Relaxed structures from a DFT study of interstitial C at the C core of the basal 90° Shockley partial in SiC (P63mc)

They can include metastable forms and reference structures, such as a clean host or a free molecule. Learned potentials proposed many of the starting structures, and made any amorphous part.

The defect in the dipole's cell (C449Si448), relaxed in r2SCAN:
897
Lattice="19.5527 -20.1928 -1.5565 17.7566 20.1928 1.5522 0 0 12.3107" pbc="T T T"
C 8.896 -5.504 -0.05
Si 8.986 -2.389 -0.135
C 17.568 -17.964 -0.019
Si 19.358 -17.339 -0.016
C 19.448 -15.447 -0.015
Si 15.935 -14.795 -0.014
Si 21.236 -14.819 -0.017
C 15.969 -12.905 -0.013
C 21.281 -12.918 -0.016
Si 14.205 -12.275 -0.012
Si 19.51 -12.287 -0.014
Si 24.851 -12.308 -0.021
C 14.206 -10.403 -0.012
C 19.521 -10.395 -0.012
C 24.865 -10.398 -0.015
Si 12.431 -9.792 -0.011
Si 17.743 -9.766 -0.011
Si 23.084 -9.755 -0.013
Si 28.433 -9.764 -0.016
C 12.416 -7.92 -0.013
C 17.724 -7.874 -0.01
C 23.077 -7.845 -0.01
C 28.442 -7.834 -0.009
Si 8.887 -7.352 -0.029
Si 14.176 -7.285 -0.009
Si 19.493 -7.241 -0.009
Si 24.859 -7.199 -0.009
Si 30.233 -7.209 -0.017
C 14.139 -5.409 -0.004
C 19.442 -5.352 -0.008
C 24.831 -5.287 -0.004
C 30.259 -5.291 -0.022
Si 10.654 -4.892 -0.009
Si 5.41 -4.807 -0.018
Si 15.883 -4.75 -0.004
Si 21.206 -4.706 -0.009
Si 32.078 -4.692 -0.013
Si 26.62 -4.619 0.03
C 10.665 -3.064 0.008
C 5.492 -2.92 -0.019
C 15.787 -2.859 0.004
C 21.093 -2.811 -0.011
C 32.158 -2.785 -0.019
Si 14.003 -2.255 0.01
Si 3.786 -2.235 0.007
Si 19.274 -2.198 -0.006
Si 24.645 -2.116 0.012
Si 30.37 -2.109 -0.031
C 13.796 -0.369 0.03
C 19.065 -0.312 -0.004
C 35.997 -0.304 -0.009
C 26.565 -2.685 0.091
C 4.037 -0.342 0.062
Si 5.913 0.248 0.118
Si 11.999 0.222 0.081
Si 27.168 0.539 0.37
Si 9.435 0.203 1.26
C 8.072 -3.032 1.39
Si 25.079 0.537 1.403
C 8.972 2.097 1.433
C 20.216 -17.978 1.523
Si 22.023 -17.354 1.523
C 22.111 -15.46 1.522
C 16.802 -15.432 1.524
Si 18.579 -14.807 1.523
Si 23.912 -14.845 1.516
C 13.325 -12.882 1.528
C 18.621 -12.912 1.525
C 23.95 -12.935 1.519
Si 16.855 -12.281 1.525
Si 22.176 -12.293 1.523
C 11.55 -10.41 1.529
C 16.861 -10.399 1.527
C 22.191 -10.394 1.526
C 27.539 -10.411 1.523
Si 9.774 -9.805 1.527
Si 15.086 -9.778 1.528
Si 20.409 -9.762 1.527
Si 25.76 -9.756 1.525
C 9.768 -7.941 1.518
C 15.068 -7.896 1.528
C 20.394 -7.862 1.529
C 25.762 -7.833 1.529
Si 11.535 -7.327 1.531
Si 16.829 -7.258 1.53
Si 22.17 -7.226 1.529
Si 27.549 -7.19 1.534
C 6.257 -5.453 1.518
C 11.517 -5.468 1.538
C 16.781 -5.373 1.533
C 22.123 -5.331 1.531
C 27.557 -5.27 1.546
Si 8.033 -4.878 1.471
Si 13.251 -4.79 1.535
Si 18.534 -4.727 1.532
Si 23.895 -4.676 1.533
Si 29.383 -4.658 1.532
C 2.882 -2.87 1.536
C 13.182 -2.9 1.548
C 18.424 -2.834 1.534
C 23.78 -2.782 1.535
C 29.452 -2.76 1.532
Si 6.375 -2.356 1.529
Si 11.412 -2.313 1.541
Si 16.624 -2.217 1.542
Si 21.944 -2.174 1.532
Si 33.109 -2.175 1.524
C 1.328 -0.316 1.543
C 21.699 -0.292 1.529
C 33.347 -0.282 1.496
Si 19.901 0.329 1.539
Si 35.144 0.337 1.517
Si 29.92 0.394 1.523
C 3.341 2.197 1.543
C 19.728 2.222 1.541
Si 5.171 2.8 1.54
Si 10.759 2.756 1.524
Si 16.159 2.821 1.546
Si 21.471 2.867 1.539
Si 31.852 2.894 1.541
C 5.242 4.7 1.533
C 10.69 4.659 1.534
C 16.07 4.713 1.543
C 21.397 4.752 1.545
C 31.918 4.78 1.541
Si 7.052 5.31 1.512
Si 12.471 5.314 1.541
Si 17.84 5.356 1.543
Si 28.424 5.46 1.548
C 7.075 7.23 1.528
C 12.444 7.225 1.541
C 17.799 7.252 1.543
C 23.12 7.287 1.547
C 28.425 7.324 1.543
Si 10.654 7.851 1.539
Si 16.013 7.869 1.543
Si 21.343 7.891 1.544
Si 26.651 7.919 1.549
C 10.657 9.77 1.542
C 16.007 9.764 1.543
C 21.33 9.769 1.542
C 26.645 9.781 1.54
Si 14.229 10.4 1.543
Si 19.558 10.398 1.543
Si 24.868 10.388 1.541
C 14.25 12.307 1.546
C 19.573 12.289 1.543
C 24.868 12.256 1.537
Si 16.039 12.928 1.545
Si 21.348 12.902 1.542
C 16.093 14.823 1.547
C 21.39 14.785 1.542
Si 17.888 15.449 1.547
Si 16.247 17.994 1.549
Si 27.66 -2.094 1.607
C 11.189 -0.423 1.617
C 16.409 -0.332 1.556
Si 3.135 0.306 1.557
Si 14.59 0.284 1.581
C 14.389 2.177 1.551
C 30.078 2.288 1.557
C 24.91 2.389 1.551
Si 26.66 2.993 1.601
C 26.664 4.849 1.573
Si 23.147 5.407 1.551
C 17.996 17.345 1.551
C 6.745 -0.52 1.745
C 28.152 -0.239 1.737
C 8.271 -0.525 2.488
Si 8.813 -2.352 2.927
C 8.881 -5.477 3.033
Si 24.685 -2.119 3.044
C 24.413 -0.236 3
C 30.813 -0.25 3.013
Si 22.557 0.361 3.049
Si 32.554 0.36 3.049
Si 7.938 2.722 2.978
C 7.95 4.643 3.029
C 17.565 -17.965 3.061
Si 19.356 -17.34 3.062
C 19.447 -15.447 3.063
Si 15.946 -14.782 3.065
Si 21.235 -14.82 3.061
C 15.976 -12.898 3.066
C 21.28 -12.919 3.062
Si 14.208 -12.277 3.068
Si 19.509 -12.287 3.064
Si 24.853 -12.312 3.057
C 14.208 -10.405 3.067
C 19.521 -10.396 3.066
C 24.867 -10.4 3.063
Si 12.434 -9.795 3.067
Si 17.743 -9.768 3.067
Si 23.085 -9.757 3.065
Si 28.432 -9.763 3.065
C 12.423 -7.928 3.064
C 17.724 -7.876 3.068
C 23.078 -7.846 3.068
C 28.441 -7.834 3.074
Si 8.885 -7.337 3.052
Si 14.179 -7.287 3.065
Si 19.493 -7.242 3.069
Si 24.86 -7.201 3.068
Si 30.234 -7.209 3.075
C 14.143 -5.412 3.066
C 19.441 -5.354 3.071
C 24.834 -5.29 3.069
C 30.261 -5.291 3.083
Si 5.408 -4.814 3.065
Si 10.624 -4.833 3.056
Si 15.884 -4.749 3.072
Si 21.205 -4.709 3.07
Si 32.085 -4.699 3.073
Si 26.623 -4.622 3.075
C 5.49 -2.937 3.072
C 10.58 -2.941 3.064
C 15.788 -2.856 3.078
C 21.088 -2.816 3.07
C 32.178 -2.804 3.076
C 26.573 -2.689 3.078
Si 14.001 -2.25 3.087
Si 3.777 -2.245 3.073
Si 19.274 -2.199 3.074
Si 30.408 -2.113 3.068
C 13.738 -0.367 3.137
C 3.958 -0.347 3.096
C 19.059 -0.315 3.071
C 35.978 -0.302 3.065
Si 5.76 0.243 3.127
Si 0.473 0.324 3.076
Si 17.262 0.311 3.083
C 6.057 2.135 3.06
C 11.673 2.117 3.091
C 17.077 2.205 3.082
C 22.355 2.248 3.081
C 32.704 2.255 3.074
C 27.523 2.378 3.148
Si 13.461 2.781 3.092
Si 18.829 2.845 3.079
Si 24.07 2.932 3.101
Si 34.477 2.871 3.072
Si 29.273 3 3.092
C 13.38 4.681 3.082
C 18.743 4.732 3.081
C 24.03 4.804 3.101
C 29.298 4.852 3.082
Si 9.758 5.276 3.067
Si 15.159 5.335 3.083
Si 20.502 5.376 3.082
Si 25.782 5.448 3.107
Si 31.068 5.437 3.08
C 9.757 7.205 3.076
C 15.123 7.238 3.082
C 20.464 7.265 3.083
C 25.77 7.315 3.092
Si 7.977 7.861 3.071
Si 13.333 7.858 3.082
Si 18.684 7.879 3.082
Si 23.994 7.908 3.086
Si 29.31 7.919 3.083
C 13.332 9.765 3.083
C 18.673 9.767 3.082
C 23.984 9.775 3.081
Si 11.552 10.416 3.082
Si 16.898 10.398 3.082
Si 22.212 10.393 3.081
C 11.567 12.34 3.085
C 16.918 12.297 3.083
C 22.218 12.274 3.08
Si 13.365 12.948 3.083
Si 18.699 12.918 3.083
Si 23.991 12.871 3.075
C 13.408 14.849 3.084
C 18.751 14.808 3.084
Si 20.536 15.429 3.082
Si 15.217 15.465 3.084
C 15.319 17.364 3.084
Si 18.903 17.98 3.089
Si 11.871 0.213 3.191
Si 27.872 0.565 3.442
Si 8.345 0.216 4.3
C 8.057 -2.995 4.518
Si 29.964 0.541 4.471
C 8.786 2.083 4.508
C 20.218 -17.979 4.6
Si 22.023 -17.357 4.6
C 22.112 -15.463 4.599
C 16.8 -15.435 4.603
Si 18.579 -14.809 4.604
Si 23.913 -14.848 4.594
C 13.321 -12.889 4.606
C 18.621 -12.913 4.604
C 23.951 -12.938 4.596
Si 16.856 -12.281 4.605
Si 22.176 -12.295 4.601
C 11.55 -10.409 4.605
C 16.861 -10.399 4.606
C 22.191 -10.395 4.604
C 27.538 -10.414 4.6
Si 9.774 -9.803 4.603
Si 15.086 -9.776 4.606
Si 20.41 -9.761 4.605
Si 25.761 -9.756 4.603
C 9.767 -7.937 4.592
C 15.068 -7.894 4.606
C 20.396 -7.861 4.607
C 25.761 -7.832 4.607
Si 11.534 -7.322 4.594
Si 16.829 -7.258 4.607
Si 22.172 -7.224 4.607
Si 27.544 -7.181 4.613
C 6.258 -5.454 4.599
C 11.516 -5.46 4.587
C 16.781 -5.374 4.61
C 22.129 -5.326 4.608
C 27.534 -5.246 4.625
Si 8.024 -4.856 4.567
Si 13.261 -4.803 4.605
Si 18.534 -4.728 4.61
Si 23.906 -4.669 4.607
Si 29.338 -4.607 4.608
C 2.875 -2.868 4.609
C 13.206 -2.928 4.612
C 18.425 -2.835 4.612
C 23.814 -2.766 4.599
C 29.335 -2.632 4.604
Si 11.444 -2.37 4.621
Si 6.373 -2.293 4.605
Si 16.628 -2.219 4.616
Si 21.956 -2.173 4.603
Si 33.121 -2.176 4.606
C 1.314 -0.316 4.616
C 16.432 -0.332 4.621
C 21.699 -0.292 4.58
C 33.35 -0.283 4.604
Si 3.111 0.306 4.624
Si 14.629 0.285 4.635
Si 19.899 0.328 4.602
Si 35.145 0.337 4.611
Si 25.119 0.388 4.6
C 3.343 2.195 4.617
C 14.408 2.179 4.624
C 19.723 2.221 4.617
C 24.957 2.287 4.632
C 30.137 2.391 4.62
Si 10.687 2.677 4.603
Si 5.18 2.797 4.609
Si 16.168 2.825 4.621
Si 21.464 2.867 4.617
Si 31.887 2.937 4.615
C 10.654 4.614 4.612
C 5.245 4.695 4.608
C 16.076 4.714 4.62
C 21.394 4.754 4.621
C 26.661 4.836 4.649
C 31.938 4.809 4.617
Si 7.059 5.292 4.59
Si 12.452 5.292 4.618
Si 17.843 5.357 4.62
Si 23.141 5.42 4.628
Si 28.424 5.449 4.631
C 7.078 7.22 4.606
C 12.435 7.212 4.619
C 17.801 7.253 4.621
C 23.115 7.295 4.625
C 28.425 7.317 4.624
Si 10.651 7.85 4.616
Si 16.014 7.869 4.62
Si 21.34 7.893 4.622
Si 26.651 7.918 4.628
C 10.657 9.769 4.619
C 16.007 9.765 4.621
C 21.328 9.771 4.621
C 26.644 9.779 4.619
Si 14.229 10.402 4.621
Si 19.557 10.398 4.621
Si 24.869 10.389 4.619
C 14.25 12.309 4.622
C 19.571 12.288 4.621
C 24.868 12.26 4.615
Si 16.038 12.929 4.622
Si 21.346 12.9 4.619
C 16.091 14.823 4.623
C 21.387 14.781 4.62
Si 17.886 15.45 4.622
C 17.992 17.347 4.624
Si 16.241 17.994 4.623
Si 27.379 -2.065 4.673
C 6.577 -0.4 4.675
Si 26.667 2.975 4.675
C 11.09 -0.542 4.792
C 26.893 -0.233 4.799
C 9.587 -0.541 5.424
Si 9.008 -2.347 5.967
C 17.571 -17.966 6.138
Si 19.361 -17.342 6.141
C 19.45 -15.449 6.141
Si 15.936 -14.795 6.142
Si 21.238 -14.823 6.14
C 15.969 -12.905 6.143
C 21.282 -12.921 6.14
Si 14.205 -12.275 6.143
Si 19.511 -12.288 6.142
Si 24.852 -12.313 6.135
C 14.206 -10.403 6.144
C 19.522 -10.396 6.143
C 24.866 -10.401 6.141
Si 12.431 -9.791 6.143
Si 17.744 -9.766 6.144
Si 23.085 -9.757 6.143
Si 28.433 -9.765 6.14
C 12.417 -7.919 6.139
C 17.724 -7.874 6.146
C 23.078 -7.846 6.146
C 28.442 -7.835 6.146
Si 8.885 -7.338 6.129
Si 14.178 -7.286 6.145
Si 19.493 -7.242 6.146
Si 24.859 -7.2 6.147
Si 30.234 -7.209 6.138
C 8.892 -5.483 6.107
C 14.142 -5.412 6.148
C 19.442 -5.352 6.148
C 30.259 -5.291 6.134
Si 10.656 -4.882 6.14
Si 5.404 -4.808 6.131
Si 15.886 -4.751 6.149
Si 21.206 -4.707 6.147
Si 32.078 -4.691 6.142
C 10.672 -3.055 6.146
C 5.474 -2.917 6.129
C 21.093 -2.811 6.145
C 32.159 -2.785 6.137
Si 3.759 -2.234 6.148
Si 30.371 -2.109 6.125
C 24.235 -0.261 6.104
C 35.994 -0.305 6.144
C 30.635 -0.217 6.077
Si 22.492 0.352 6.13
Si 32.488 0.371 6.122
C 11.695 2.112 6.142
Si 7.939 2.705 6.094
C 7.948 4.634 6.128
Si 9.755 5.272 6.146
Si 7.976 7.858 6.148
C 24.831 -5.287 6.152
Si 26.619 -4.62 6.186
C 15.793 -2.861 6.155
C 26.565 -2.685 6.246
Si 14.013 -2.259 6.156
Si 19.275 -2.198 6.151
Si 24.644 -2.116 6.167
C 13.83 -0.372 6.169
C 3.938 -0.338 6.165
C 19.066 -0.313 6.154
Si 12.043 0.216 6.198
Si 0.477 0.323 6.157
Si 5.738 0.268 6.157
Si 17.253 0.31 6.167
C 6.056 2.144 6.161
C 17.073 2.203 6.164
C 22.346 2.248 6.152
C 32.692 2.256 6.153
C 27.512 2.356 6.226
Si 13.469 2.79 6.153
Si 18.828 2.841 6.16
Si 24.065 2.936 6.155
Si 29.265 2.948 6.175
Si 34.474 2.868 6.154
C 13.384 4.685 6.156
C 18.743 4.73 6.16
C 24.028 4.806 6.159
C 29.291 4.821 6.168
Si 15.161 5.336 6.157
Si 20.502 5.375 6.161
Si 25.782 5.446 6.181
Si 31.061 5.426 6.158
C 9.756 7.203 6.153
C 15.124 7.238 6.158
C 20.464 7.265 6.162
C 25.769 7.314 6.168
Si 13.334 7.856 6.156
Si 18.683 7.879 6.161
Si 23.994 7.908 6.164
Si 29.309 7.922 6.16
C 13.333 9.762 6.158
C 18.672 9.767 6.16
C 23.985 9.776 6.159
Si 11.554 10.41 6.159
Si 16.898 10.398 6.16
Si 22.212 10.394 6.159
C 11.573 12.329 6.163
C 16.917 12.297 6.161
C 22.218 12.275 6.158
Si 13.367 12.946 6.163
Si 18.698 12.918 6.16
Si 23.993 12.872 6.154
C 13.415 14.845 6.166
C 18.749 14.809 6.161
Si 20.532 15.43 6.158
Si 15.221 15.464 6.164
C 15.328 17.363 6.165
Si 18.895 17.98 6.163
Si 27.168 0.539 6.525
Si 9.463 0.184 7.281
Si 8.042 -4.836 7.627
C 8.091 -2.949 7.561
Si 25.079 0.537 7.559
C 8.97 2.091 7.577
C 20.22 -17.98 7.684
Si 22.028 -17.361 7.687
C 22.114 -15.466 7.681
C 16.802 -15.432 7.68
Si 23.915 -14.852 7.675
Si 18.58 -14.808 7.679
C 13.324 -12.882 7.683
C 18.621 -12.912 7.68
C 23.951 -12.94 7.676
Si 16.855 -12.281 7.681
Si 22.177 -12.295 7.679
C 11.549 -10.408 7.683
C 16.861 -10.399 7.682
C 22.191 -10.395 7.681
C 27.539 -10.413 7.678
Si 9.774 -9.802 7.681
Si 15.086 -9.777 7.683
Si 20.409 -9.762 7.683
Si 25.761 -9.757 7.68
C 9.768 -7.936 7.671
C 15.068 -7.895 7.683
C 20.394 -7.863 7.685
C 25.763 -7.834 7.684
Si 11.537 -7.327 7.682
Si 16.829 -7.258 7.685
Si 22.17 -7.226 7.685
Si 27.549 -7.19 7.689
C 11.522 -5.469 7.685
C 6.266 -5.43 7.673
C 16.78 -5.373 7.689
C 22.123 -5.332 7.687
C 27.557 -5.27 7.701
Si 13.257 -4.792 7.686
Si 18.533 -4.727 7.688
Si 23.895 -4.676 7.689
Si 29.383 -4.658 7.687
C 2.88 -2.865 7.692
C 13.195 -2.907 7.694
C 18.423 -2.834 7.69
C 23.779 -2.782 7.691
C 29.452 -2.76 7.687
Si 6.342 -2.373 7.671
Si 11.432 -2.317 7.677
Si 16.621 -2.218 7.698
Si 21.944 -2.175 7.689
Si 33.111 -2.175 7.68
C 6.427 -0.448 7.743
C 11.23 -0.441 7.696
C 1.316 -0.317 7.701
C 16.405 -0.333 7.715
C 21.698 -0.292 7.686
C 33.351 -0.282 7.653
Si 3.112 0.306 7.709
Si 14.581 0.278 7.738
Si 19.9 0.329 7.697
Si 35.149 0.336 7.676
Si 29.921 0.394 7.678
C 3.336 2.194 7.699
C 14.385 2.173 7.707
C 19.728 2.221 7.698
C 30.079 2.288 7.712
C 24.91 2.389 7.706
Si 10.756 2.746 7.677
Si 5.165 2.796 7.691
Si 16.156 2.819 7.702
Si 21.47 2.867 7.695
Si 31.853 2.894 7.697
C 5.242 4.695 7.689
C 10.688 4.653 7.687
C 16.069 4.71 7.698
C 21.397 4.752 7.701
C 26.663 4.849 7.729
C 31.918 4.78 7.697
Si 7.053 5.298 7.667
Si 12.469 5.31 7.695
Si 17.839 5.355 7.698
Si 23.147 5.407 7.707
Si 28.424 5.46 7.703
C 7.076 7.223 7.684
C 12.443 7.222 7.696
C 17.799 7.251 7.699
C 23.119 7.287 7.703
C 28.425 7.325 7.698
Si 10.653 7.848 7.693
Si 16.012 7.868 7.699
Si 21.342 7.891 7.7
Si 26.651 7.92 7.704
C 10.657 9.768 7.697
C 16.007 9.764 7.699
C 21.33 9.771 7.699
C 26.644 9.782 7.696
Si 14.229 10.399 7.699
Si 19.558 10.398 7.699
Si 24.869 10.391 7.697
C 14.25 12.307 7.701
C 19.572 12.29 7.699
C 24.869 12.262 7.693
Si 16.039 12.928 7.701
Si 21.347 12.903 7.697
C 16.093 14.823 7.702
C 21.386 14.786 7.696
Si 17.887 15.449 7.702
C 17.996 17.346 7.705
Si 16.246 17.993 7.703
Si 27.66 -2.093 7.762
C 7.82 -0.324 7.835
Si 26.66 2.994 7.757
C 28.152 -0.239 7.892
C 8.7 -0.52 8.965
Si 8.899 -2.364 9.141
Si 7.947 2.702 9.142
C 17.566 -17.964 9.217
Si 19.357 -17.339 9.22
C 19.447 -15.447 9.219
Si 15.946 -14.781 9.22
Si 21.236 -14.821 9.217
C 15.975 -12.897 9.221
C 21.28 -12.92 9.217
Si 14.207 -12.277 9.223
Si 19.509 -12.287 9.219
Si 24.854 -12.313 9.212
C 14.208 -10.405 9.223
C 19.521 -10.396 9.221
C 24.867 -10.401 9.218
Si 12.434 -9.795 9.221
Si 17.743 -9.767 9.222
Si 23.085 -9.757 9.22
Si 28.433 -9.764 9.22
C 12.422 -7.928 9.218
C 17.723 -7.875 9.224
C 23.078 -7.846 9.223
C 28.442 -7.834 9.229
Si 8.887 -7.329 9.204
Si 14.178 -7.286 9.222
Si 19.492 -7.242 9.224
Si 24.86 -7.201 9.223
Si 30.234 -7.209 9.23
C 8.889 -5.463 9.184
C 14.142 -5.41 9.224
C 19.44 -5.353 9.227
C 24.834 -5.29 9.224
C 30.261 -5.291 9.238
Si 5.412 -4.806 9.224
Si 10.645 -4.844 9.212
Si 15.882 -4.748 9.228
Si 21.204 -4.708 9.226
Si 32.085 -4.699 9.228
Si 26.623 -4.622 9.23
C 10.633 -2.968 9.222
C 5.495 -2.917 9.233
C 15.782 -2.855 9.235
C 21.086 -2.816 9.226
C 32.178 -2.804 9.232
C 26.573 -2.689 9.233
Si 13.991 -2.251 9.243
Si 3.769 -2.241 9.237
Si 19.271 -2.199 9.23
Si 24.685 -2.119 9.199
Si 30.409 -2.113 9.224
C 19.054 -0.315 9.229
C 35.985 -0.303 9.227
C 24.413 -0.236 9.156
C 30.814 -0.25 9.168
Si 0.483 0.322 9.245
Si 17.254 0.31 9.242
Si 22.558 0.361 9.204
Si 32.556 0.36 9.205
C 6.055 2.126 9.217
C 11.658 2.108 9.246
C 17.074 2.203 9.238
C 22.356 2.248 9.236
C 32.704 2.255 9.229
Si 13.452 2.772 9.246
Si 18.827 2.844 9.234
Si 34.478 2.871 9.228
Si 29.273 3 9.247
C 7.952 4.629 9.188
C 13.376 4.674 9.237
C 18.742 4.731 9.236
C 29.297 4.852 9.237
Si 9.759 5.27 9.223
Si 15.156 5.331 9.238
Si 20.501 5.376 9.238
Si 31.067 5.437 9.236
C 9.757 7.201 9.232
C 15.122 7.236 9.237
C 20.464 7.266 9.238
C 25.769 7.315 9.247
Si 7.977 7.858 9.226
Si 13.332 7.857 9.237
Si 18.683 7.879 9.237
Si 23.994 7.909 9.242
Si 29.309 7.921 9.238
C 13.331 9.764 9.238
C 18.673 9.767 9.237
C 23.985 9.777 9.236
Si 11.552 10.415 9.236
Si 16.898 10.399 9.238
Si 22.214 10.398 9.237
C 11.568 12.34 9.24
C 16.918 12.298 9.239
C 22.222 12.282 9.235
Si 13.365 12.948 9.239
Si 18.699 12.92 9.238
Si 23.997 12.884 9.23
C 13.409 14.849 9.239
C 18.751 14.81 9.24
Si 20.535 15.432 9.238
Si 15.218 15.466 9.241
C 15.322 17.364 9.241
Si 18.898 17.98 9.246
C 13.704 -0.371 9.295
C 3.928 -0.344 9.265
Si 11.806 0.204 9.327
Si 5.706 0.252 9.323
C 27.524 2.378 9.303
Si 24.071 2.932 9.256
C 24.03 4.804 9.256
Si 25.782 5.448 9.262
Si 27.872 0.565 9.597
Si 8.381 0.206 10.601
Si 29.964 0.541 10.626
Si 23.914 -14.848 10.75
C 9.768 -7.94 10.743
C 11.519 -5.467 10.749
Si 8.032 -4.862 10.727
C 8.076 -3.002 10.687
C 21.699 -0.292 10.735
C 8.794 2.078 10.691
Si 7.062 5.29 10.746
C 20.219 -17.977 10.757
Si 22.026 -17.355 10.761
C 22.112 -15.461 10.755
C 16.799 -15.434 10.758
Si 18.578 -14.808 10.758
C 13.321 -12.889 10.762
C 18.621 -12.912 10.759
C 23.951 -12.938 10.751
Si 16.855 -12.281 10.761
Si 22.176 -12.294 10.755
C 11.55 -10.409 10.76
C 16.86 -10.398 10.762
C 22.191 -10.394 10.758
C 27.538 -10.412 10.755
Si 9.774 -9.804 10.756
Si 15.086 -9.775 10.761
Si 20.41 -9.761 10.76
Si 25.761 -9.755 10.758
C 15.066 -7.893 10.762
C 20.396 -7.861 10.762
C 25.761 -7.832 10.762
Si 11.536 -7.327 10.751
Si 16.828 -7.257 10.763
Si 22.172 -7.223 10.762
Si 27.544 -7.181 10.768
C 6.263 -5.45 10.754
C 16.778 -5.373 10.766
C 22.129 -5.326 10.764
C 27.535 -5.246 10.78
Si 13.259 -4.801 10.765
Si 18.532 -4.727 10.766
Si 23.906 -4.669 10.762
Si 29.338 -4.607 10.763
C 2.884 -2.863 10.775
C 13.199 -2.92 10.778
C 18.42 -2.834 10.769
C 23.813 -2.766 10.754
C 29.335 -2.632 10.759
Si 11.432 -2.372 10.8
Si 6.391 -2.289 10.771
Si 16.62 -2.218 10.774
Si 21.955 -2.172 10.758
Si 33.121 -2.176 10.762
Si 27.38 -2.065 10.828
C 6.587 -0.391 10.836
C 1.337 -0.316 10.794
C 16.413 -0.332 10.779
C 33.351 -0.283 10.76
Si 3.148 0.303 10.822
Si 14.599 0.282 10.795
Si 19.898 0.328 10.757
Si 35.147 0.337 10.769
Si 25.119 0.388 10.755
C 3.355 2.191 10.786
C 14.4 2.176 10.78
C 19.723 2.221 10.772
C 24.957 2.287 10.788
C 30.136 2.391 10.775
Si 10.686 2.676 10.764
Si 5.194 2.785 10.782
Si 16.163 2.822 10.776
Si 21.464 2.867 10.772
Si 31.886 2.937 10.77
Si 26.667 2.975 10.83
C 10.655 4.613 10.769
C 5.251 4.687 10.769
C 16.073 4.713 10.775
C 21.394 4.754 10.776
C 26.661 4.836 10.804
C 31.937 4.809 10.772
Si 12.453 5.29 10.773
Si 17.841 5.356 10.775
Si 23.141 5.42 10.782
Si 28.424 5.45 10.786
C 7.079 7.218 10.761
C 12.435 7.212 10.774
C 17.8 7.252 10.776
C 23.115 7.295 10.78
C 28.425 7.318 10.779
Si 10.652 7.85 10.77
Si 16.014 7.869 10.775
Si 21.34 7.895 10.777
Si 26.651 7.919 10.782
C 10.657 9.769 10.774
C 16.007 9.764 10.776
C 21.329 9.773 10.775
C 26.644 9.78 10.773
Si 14.229 10.402 10.776
Si 19.558 10.4 10.776
Si 24.87 10.393 10.773
C 14.25 12.31 10.777
C 19.573 12.291 10.776
C 24.871 12.266 10.768
Si 16.039 12.929 10.777
Si 21.349 12.905 10.775
C 16.092 14.824 10.779
C 21.391 14.789 10.776
Si 17.887 15.451 10.78
C 17.996 17.349 10.785
Si 16.244 17.994 10.782
C 11.025 -0.545 11.015
C 26.894 -0.233 10.954
C 9.491 -0.561 11.799
C 30.634 -0.217 12.232
C 24.236 -0.261 12.259
Si 0.481 0.324 12.318
Si 17.251 0.311 12.319
Si 22.493 0.352 12.284
Si 32.486 0.371 12.276
C 6.09 2.143 12.338
C 11.693 2.116 12.305
C 17.072 2.204 12.317
C 22.347 2.248 12.307
C 32.691 2.256 12.308
Si 7.952 2.726 12.266
Si 13.469 2.79 12.311
Si 18.828 2.842 12.314
Si 24.065 2.937 12.31
Si 29.265 2.948 12.33
Si 34.473 2.869 12.309
C 7.955 4.646 12.289
C 13.383 4.685 12.312
C 18.743 4.73 12.315
C 24.028 4.806 12.314
C 29.291 4.821 12.323
Si 9.76 5.279 12.303
Si 15.161 5.336 12.312
Si 20.502 5.375 12.316
Si 25.782 5.446 12.336
Si 31.061 5.426 12.314
C 9.758 7.207 12.309
C 15.124 7.239 12.314
C 20.464 7.265 12.316
C 25.769 7.314 12.323
Si 7.977 7.86 12.303
Si 13.334 7.856 12.311
Si 18.684 7.879 12.315
Si 23.994 7.908 12.318
Si 29.31 7.921 12.315
C 13.333 9.763 12.313
C 18.673 9.767 12.315
C 23.985 9.776 12.313
Si 11.555 10.411 12.314
Si 16.898 10.399 12.315
Si 22.213 10.395 12.314
C 11.573 12.329 12.318
C 16.918 12.298 12.316
C 22.22 12.277 12.313
Si 13.367 12.946 12.318
Si 18.699 12.92 12.316
Si 23.994 12.873 12.31
C 13.415 14.846 12.321
C 18.752 14.81 12.317
Si 20.536 15.433 12.319
Si 15.221 15.464 12.319
C 15.328 17.363 12.322
Si 18.903 17.98 12.328
C 27.512 2.356 12.382
